Relaxed point defects in GaN (P63mc)

Each is one defect in a periodic cell, named by the atoms that it adds and removes. Nearby atoms may have rearranged, and its site needn't be the most stable one. Unless it was free, the lattice is the bulk crystal's, which may come from another functional.

One interstitial Ni atom (Ga36N36Ni, charge +2, atomic moments summing to 1.9 μB), loosely relaxed in r2SCAN:
73
Lattice="9.5494 0 0 4.7747 8.27 0 0 0 10.3669" pbc="T T T"
Ga 3.203 1.848 0.013
Ga 6.362 1.846 0.012
Ga 4.781 4.586 0.013
Ga 7.954 4.59 0.002
Ga 11.154 4.591 0.001
Ga 9.555 7.362 0
Ni 4.773 8.261 0.976
N 9.555 1.8 1.933
N 7.956 4.589 1.947
N 11.147 4.588 1.946
N 6.34 7.369 1.934
N 9.55 7.353 1.946
N 12.759 7.363 1.934
N 3.201 1.845 1.958
N 6.353 1.845 1.956
N 4.778 4.574 1.957
Ga 4.777 0.922 2.61
Ga 3.19 3.671 2.61
Ga 6.364 3.671 2.612
Ga 9.55 3.689 2.597
Ga 7.974 6.42 2.597
Ga 11.127 6.42 2.599
Ga 1.672 0.962 2.678
Ga 7.881 0.962 2.677
Ga 4.776 6.339 2.679
N 9.556 3.669 4.532
N 7.958 6.438 4.531
N 11.154 6.437 4.532
N 1.603 0.924 4.587
N 4.782 0.927 4.55
N 7.961 0.924 4.585
N 3.196 3.675 4.551
N 6.369 3.675 4.552
N 4.782 6.43 4.586
Ga 3.204 1.848 5.211
Ga 6.361 1.847 5.211
Ga 9.556 1.846 5.202
Ga 4.782 4.583 5.213
Ga 7.958 4.593 5.165
Ga 11.155 4.592 5.164
Ga 6.379 7.35 5.202
Ga 9.556 7.362 5.163
Ga 12.735 7.351 5.202
N 7.953 4.587 7.109
N 11.15 4.586 7.109
N 9.55 7.357 7.108
N 3.186 1.836 7.159
N 6.369 1.835 7.161
N 9.551 1.839 7.156
N 4.777 4.593 7.162
N 6.372 7.347 7.157
N 12.731 7.347 7.158
Ga 9.551 3.699 7.72
Ga 7.983 6.416 7.719
Ga 11.119 6.416 7.716
Ga 1.596 0.919 7.76
Ga 4.777 0.913 7.778
Ga 7.959 0.918 7.764
Ga 3.182 3.675 7.779
Ga 6.371 3.675 7.779
Ga 4.777 6.43 7.764
N 4.782 0.916 9.733
N 3.187 3.681 9.734
N 6.374 3.679 9.734
N 9.553 3.76 9.677
N 8.036 6.39 9.675
N 11.075 6.391 9.673
N 1.587 0.914 9.755
N 7.984 0.91 9.763
N 4.782 6.459 9.766
Ga 9.561 2.007 10.245
Ga 6.524 7.276 10.241
Ga 12.588 7.268 10.239

One interstitial Ni atom (Ga36N36Ni, charge +4, atomic moments summing to 3.5 μB), relaxed in r2SCAN:
73
Lattice="9.5494 0 0 4.7747 8.27 0 0 0 10.3669" pbc="T T T"
Ga 6.373 1.849 0.003
Ga 3.214 1.851 0.003
Ga 4.791 4.591 0.003
Ni 0.014 0.005 0.966
N 3.213 1.849 1.947
N 6.364 1.849 1.945
N 9.564 1.798 1.921
N 4.788 4.578 1.947
N 7.967 4.592 1.934
N 11.157 4.592 1.932
N 6.353 7.373 1.918
N 9.562 7.357 1.931
N 12.771 7.371 1.919
Ga 4.789 0.922 2.59
Ga 3.199 3.673 2.591
Ga 6.376 3.672 2.592
Ga 9.563 3.687 2.578
Ga 7.984 6.424 2.58
Ga 11.139 6.423 2.58
Ga 1.686 0.961 2.663
Ga 7.893 0.962 2.662
Ga 4.786 6.345 2.659
N 4.794 0.932 4.535
N 3.209 3.679 4.536
N 6.378 3.679 4.538
N 9.569 3.671 4.517
N 7.969 6.444 4.518
N 11.167 6.442 4.518
N 1.617 0.927 4.573
N 7.972 0.927 4.572
N 4.793 6.435 4.57
Ga 7.975 4.598 5.148
Ga 11.169 4.598 5.148
Ga 9.572 7.364 5.149
Ga 9.57 1.849 5.19
Ga 3.219 1.852 5.199
Ga 6.378 1.851 5.199
Ga 4.797 4.59 5.199
Ga 6.391 7.354 5.192
Ga 12.748 7.355 5.19
N 3.197 1.841 7.145
N 6.378 1.842 7.146
N 9.561 1.845 7.141
N 4.787 4.598 7.147
N 7.963 4.593 7.09
N 11.16 4.592 7.091
N 6.381 7.351 7.143
N 9.56 7.363 7.091
N 12.741 7.351 7.142
Ga 9.559 3.701 7.709
Ga 7.989 6.419 7.709
Ga 11.129 6.419 7.708
Ga 1.601 0.919 7.751
Ga 4.785 0.912 7.771
Ga 7.969 0.918 7.753
Ga 3.189 3.677 7.77
Ga 6.38 3.677 7.772
Ga 4.783 6.433 7.758
N 1.595 0.919 9.743
N 4.791 0.922 9.72
N 7.993 0.916 9.747
N 3.196 3.684 9.72
N 6.383 3.683 9.722
N 9.562 3.767 9.661
N 8.045 6.394 9.66
N 11.087 6.398 9.659
N 4.79 6.463 9.753
Ga 9.57 2.013 10.22
Ga 6.531 7.276 10.224
Ga 12.6 7.274 10.228
Ga 7.965 4.595 10.356
Ga 11.165 4.598 10.352
Ga 9.566 7.363 10.35

One interstitial Ni atom (Ga36N36Ni, charge +1, atomic moments summing to 0.9 μB), relaxed in r2SCAN:
73
Lattice="9.5494 0 0 4.7747 8.27 0 0 0 10.3669" pbc="T T T"
Ni 9.579 0.053 1.515
N 3.21 1.847 1.939
N 6.342 1.848 1.934
N 9.542 1.913 1.924
N 4.777 4.559 1.932
N 7.957 4.591 1.936
N 11.147 4.592 1.937
N 6.41 7.305 1.932
N 9.553 7.348 1.939
N 12.711 7.321 1.942
Ga 4.777 0.911 2.586
Ga 3.182 3.674 2.585
Ga 6.372 3.674 2.583
Ga 9.547 3.717 2.592
Ga 7.986 6.406 2.591
Ga 11.118 6.411 2.592
Ga 1.72 0.975 2.708
Ga 7.833 0.965 2.689
Ga 4.771 6.3 2.678
N 4.781 0.921 4.533
N 3.19 3.677 4.532
N 6.372 3.676 4.53
N 9.556 3.681 4.534
N 7.965 6.433 4.533
N 11.148 6.435 4.531
N 1.61 0.927 4.597
N 7.953 0.928 4.585
N 4.782 6.421 4.578
Ga 3.213 1.853 5.207
Ga 6.351 1.852 5.202
Ga 9.554 1.855 5.193
Ga 4.781 4.573 5.199
Ga 7.96 4.595 5.176
Ga 11.151 4.596 5.176
Ga 6.382 7.343 5.193
Ga 12.73 7.346 5.191
Ga 9.556 7.356 5.176
N 3.191 1.838 7.14
N 6.358 1.839 7.135
N 9.55 1.84 7.134
N 4.776 4.58 7.133
N 7.955 4.59 7.118
N 11.147 4.592 7.119
N 6.37 7.345 7.133
N 12.732 7.347 7.129
N 9.552 7.351 7.119
Ga 1.597 0.918 7.75
Ga 7.951 0.919 7.746
Ga 9.55 3.687 7.746
Ga 4.775 6.42 7.745
Ga 7.969 6.424 7.75
Ga 4.776 0.913 7.774
Ga 3.182 3.674 7.773
Ga 6.37 3.674 7.772
Ga 11.136 6.426 7.752
N 1.605 0.923 9.703
N 4.778 0.918 9.723
N 7.95 0.929 9.694
N 3.186 3.674 9.722
N 6.374 3.676 9.72
N 9.556 3.713 9.693
N 4.782 6.41 9.691
N 7.988 6.421 9.698
N 11.135 6.427 9.703
Ga 3.189 1.839 10.349
Ga 6.367 1.84 10.345
Ga 9.549 1.895 10.262
Ga 4.78 4.587 10.344
Ga 6.406 7.321 10.275
Ga 12.717 7.334 10.284
Ga 7.96 4.596 10.351
Ga 11.151 4.599 10.351
Ga 9.558 7.354 10.351

One interstitial Co atom (CoGa36N36, charge +3), relaxed in r2SCAN:
73
Lattice="9.5494 0 0 4.7747 8.27 0 0 0 10.3669" pbc="T T T"
Ga 7.949 4.585 0.016
Ga 11.155 4.587 0.014
Ga 9.553 7.363 0.012
Ga 3.204 1.848 0.057
Ga 6.358 1.846 0.056
Ga 4.779 4.581 0.058
Co 4.777 8.262 0.805
N 9.555 1.731 1.908
N 6.279 7.404 1.909
N 12.822 7.398 1.904
N 3.196 1.841 1.99
N 6.358 1.841 1.99
N 4.777 4.578 1.991
N 7.951 4.586 1.959
N 11.151 4.583 1.958
N 9.549 7.359 1.957
Ga 4.776 0.929 2.643
Ga 3.196 3.665 2.645
Ga 6.357 3.665 2.645
Ga 9.549 3.692 2.611
Ga 7.977 6.416 2.61
Ga 11.118 6.414 2.611
Ga 1.661 0.955 2.697
Ga 7.893 0.954 2.696
Ga 4.776 6.351 2.699
N 9.554 3.657 4.536
N 7.946 6.442 4.535
N 11.16 6.441 4.536
N 1.598 0.921 4.606
N 4.779 0.932 4.58
N 7.96 0.92 4.605
N 3.198 3.67 4.582
N 6.361 3.67 4.582
N 4.779 6.43 4.607
Ga 3.194 1.842 5.244
Ga 6.364 1.842 5.244
Ga 9.554 1.837 5.228
Ga 4.779 4.587 5.244
Ga 7.951 4.588 5.173
Ga 11.156 4.588 5.172
Ga 6.37 7.353 5.228
Ga 9.553 7.366 5.171
Ga 12.738 7.352 5.229
N 7.949 4.585 7.116
N 11.149 4.584 7.114
N 9.548 7.358 7.114
N 3.177 1.831 7.202
N 6.374 1.831 7.204
N 9.55 1.839 7.188
N 4.774 4.601 7.205
N 6.37 7.346 7.188
N 12.728 7.346 7.19
Ga 9.549 3.706 7.719
Ga 7.987 6.411 7.717
Ga 11.11 6.411 7.715
Ga 1.584 0.913 7.791
Ga 4.775 0.91 7.8
Ga 7.966 0.912 7.791
Ga 3.178 3.676 7.801
Ga 6.37 3.675 7.802
Ga 4.775 6.44 7.79
N 9.551 3.784 9.677
N 8.056 6.373 9.675
N 11.05 6.376 9.673
N 1.539 0.884 9.832
N 4.78 0.915 9.758
N 8.024 0.879 9.834
N 3.185 3.678 9.759
N 6.371 3.676 9.76
N 4.776 6.51 9.838
Ga 9.556 2.066 10.27
Ga 6.574 7.24 10.264
Ga 12.534 7.237 10.261

One interstitial Co atom (CoGa36N36, charge +1, atomic moments summing to 1.9 μB), loosely relaxed in r2SCAN:
73
Lattice="9.5494 0 0 4.7747 8.27 0 0 0 10.3669" pbc="T T T"
Co 14.311 8.256 1.349
N 3.196 1.84 1.946
N 6.335 1.84 1.946
N 9.542 1.887 1.939
N 4.766 4.557 1.946
N 7.948 4.583 1.948
N 11.133 4.583 1.946
N 6.409 7.309 1.937
N 9.54 7.341 1.946
N 12.671 7.31 1.94
Ga 4.765 0.905 2.593
Ga 3.171 3.666 2.593
Ga 6.36 3.667 2.594
Ga 9.54 3.699 2.602
Ga 7.977 6.406 2.603
Ga 11.104 6.406 2.603
Ga 1.673 0.962 2.674
Ga 7.857 0.963 2.676
Ga 4.765 6.314 2.678
N 4.771 0.914 4.54
N 3.18 3.668 4.54
N 6.362 3.669 4.541
N 9.546 3.671 4.544
N 7.956 6.425 4.544
N 11.136 6.425 4.544
N 1.594 0.916 4.579
N 7.946 0.917 4.58
N 4.771 6.417 4.581
Ga 3.195 1.841 5.201
Ga 6.345 1.841 5.202
Ga 9.545 1.843 5.194
Ga 4.771 4.568 5.202
Ga 7.95 4.587 5.181
Ga 11.142 4.586 5.18
Ga 6.372 7.34 5.194
Ga 12.72 7.34 5.194
Ga 9.546 7.35 5.181
N 3.181 1.831 7.14
N 6.351 1.831 7.141
N 9.54 1.831 7.139
N 4.766 4.576 7.141
N 7.944 4.581 7.124
N 11.138 4.58 7.123
N 6.36 7.339 7.139
N 9.54 7.347 7.123
N 12.72 7.339 7.14
Ga 9.541 3.68 7.747
Ga 7.961 6.416 7.747
Ga 11.119 6.414 7.746
Ga 1.589 0.913 7.753
Ga 4.765 0.908 7.779
Ga 7.943 0.912 7.755
Ga 3.173 3.665 7.779
Ga 6.358 3.666 7.779
Ga 4.766 6.415 7.755
N 1.599 0.919 9.713
N 4.772 0.911 9.73
N 7.944 0.919 9.716
N 3.178 3.671 9.729
N 6.364 3.671 9.73
N 9.545 3.712 9.694
N 4.771 6.414 9.716
N 7.991 6.404 9.694
N 11.1 6.404 9.693
Ga 9.547 1.91 10.268
Ga 6.432 7.307 10.268
Ga 12.657 7.304 10.265
Ga 3.185 1.836 10.361
Ga 6.358 1.836 10.362
Ga 4.771 4.582 10.361
Ga 7.951 4.587 10.365
Ga 11.14 4.586 10.363
Ga 9.545 7.349 10.363

One interstitial Co atom (CoGa36N36, charge -1), loosely relaxed in r2SCAN:
73
Lattice="9.5494 0 0 4.7747 8.27 0 0 0 10.3669" pbc="T T T"
Co 9.513 0.063 1.646
N 3.211 1.844 1.935
N 6.324 1.857 1.931
N 4.781 4.554 1.936
N 7.969 4.592 1.942
N 11.146 4.594 1.941
N 6.451 7.233 1.948
N 9.557 7.35 1.94
N 9.554 1.987 1.956
N 12.662 7.228 1.958
Ga 4.774 0.908 2.575
Ga 1.676 0.955 2.643
Ga 7.855 0.981 2.648
Ga 3.178 3.677 2.571
Ga 6.381 3.682 2.574
Ga 9.558 3.72 2.598
Ga 7.995 6.409 2.589
Ga 11.119 6.41 2.591
Ga 4.788 6.333 2.654
N 4.78 0.917 4.53
N 3.188 3.678 4.528
N 6.375 3.679 4.531
N 7.977 6.427 4.544
N 11.138 6.428 4.545
N 1.624 0.929 4.576
N 7.935 0.936 4.581
N 9.556 3.693 4.551
N 4.785 6.408 4.584
Ga 9.556 1.846 5.148
Ga 3.208 1.851 5.188
Ga 6.351 1.852 5.192
Ga 4.781 4.574 5.19
Ga 7.963 4.596 5.187
Ga 11.15 4.596 5.187
Ga 6.383 7.347 5.16
Ga 12.733 7.35 5.154
Ga 9.557 7.353 5.186
N 3.201 1.845 7.122
N 6.349 1.847 7.124
N 9.552 1.838 7.095
N 4.777 4.572 7.123
N 7.957 4.591 7.132
N 11.148 4.591 7.133
N 6.373 7.345 7.103
N 12.731 7.345 7.1
N 9.552 7.353 7.132
Ga 1.6 0.919 7.726
Ga 7.953 0.92 7.721
Ga 4.777 6.422 7.726
Ga 4.776 0.918 7.781
Ga 3.186 3.672 7.782
Ga 6.369 3.674 7.783
Ga 9.552 3.666 7.766
Ga 7.956 6.433 7.773
Ga 11.149 6.434 7.771
N 1.633 0.94 9.644
N 7.93 0.942 9.639
N 4.784 6.393 9.645
N 4.781 0.921 9.724
N 3.19 3.678 9.726
N 6.375 3.678 9.725
N 9.558 3.675 9.706
N 7.96 6.439 9.712
N 11.153 6.438 9.711
Ga 3.183 1.836 10.348
Ga 6.38 1.836 10.345
Ga 9.556 1.808 10.347
Ga 12.775 7.372 10.346
Ga 4.782 4.603 10.351
Ga 7.971 4.6 10.359
Ga 11.144 4.6 10.359
Ga 9.556 7.349 10.356
Ga 6.334 7.375 10.351

One interstitial Co atom (CoGa36N36, charge +2, atomic moments summing to 2.9 μB), loosely relaxed in r2SCAN:
73
Lattice="9.5494 0 0 4.7747 8.27 0 0 0 10.3669" pbc="T T T"
Ga 3.204 1.847 0.022
Ga 6.364 1.844 0.023
Ga 4.781 4.584 0.022
Ga 7.952 4.588 0.016
Ga 11.155 4.59 0.015
Ga 9.555 7.361 0.014
Co 0.016 0.008 1.092
N 3.2 1.844 1.97
N 6.347 1.845 1.97
N 9.548 1.805 1.967
N 4.774 4.569 1.969
N 7.953 4.588 1.961
N 11.145 4.586 1.961
N 6.34 7.361 1.966
N 9.547 7.354 1.961
N 12.746 7.355 1.968
Ga 4.774 0.919 2.626
Ga 3.185 3.671 2.626
Ga 6.363 3.671 2.627
Ga 9.548 3.692 2.611
Ga 7.975 6.418 2.611
Ga 11.118 6.416 2.617
Ga 1.689 0.971 2.718
Ga 7.86 0.964 2.712
Ga 4.768 6.32 2.711
N 9.552 3.668 4.548
N 7.955 6.436 4.547
N 1.602 0.923 4.616
N 4.78 0.924 4.566
N 7.955 0.922 4.613
N 3.191 3.674 4.567
N 6.365 3.673 4.568
N 4.778 6.425 4.612
N 11.148 6.434 4.552
Ga 3.207 1.849 5.23
Ga 6.355 1.847 5.234
Ga 9.552 1.847 5.222
Ga 4.779 4.576 5.233
Ga 7.955 4.591 5.184
Ga 11.149 4.591 5.186
Ga 6.377 7.345 5.222
Ga 12.727 7.346 5.222
Ga 9.552 7.358 5.186
N 7.951 4.586 7.128
N 11.148 4.585 7.13
N 9.549 7.356 7.13
N 3.189 1.837 7.173
N 6.365 1.835 7.177
N 9.549 1.837 7.174
N 4.775 4.588 7.177
N 6.37 7.344 7.173
N 12.728 7.344 7.172
Ga 9.549 3.697 7.739
Ga 7.98 6.415 7.739
Ga 11.12 6.416 7.742
Ga 1.6 0.919 7.767
Ga 4.776 0.913 7.798
Ga 7.954 0.914 7.777
Ga 3.181 3.674 7.798
Ga 6.369 3.673 7.797
Ga 4.772 6.425 7.776
N 6.374 3.677 9.75
N 9.552 3.753 9.698
N 8.028 6.392 9.697
N 11.083 6.395 9.697
N 1.597 0.919 9.755
N 4.783 0.916 9.751
N 7.979 0.909 9.768
N 3.187 3.68 9.751
N 4.78 6.451 9.768
Ga 9.562 1.985 10.232
Ga 6.503 7.284 10.233
Ga 12.606 7.275 10.259
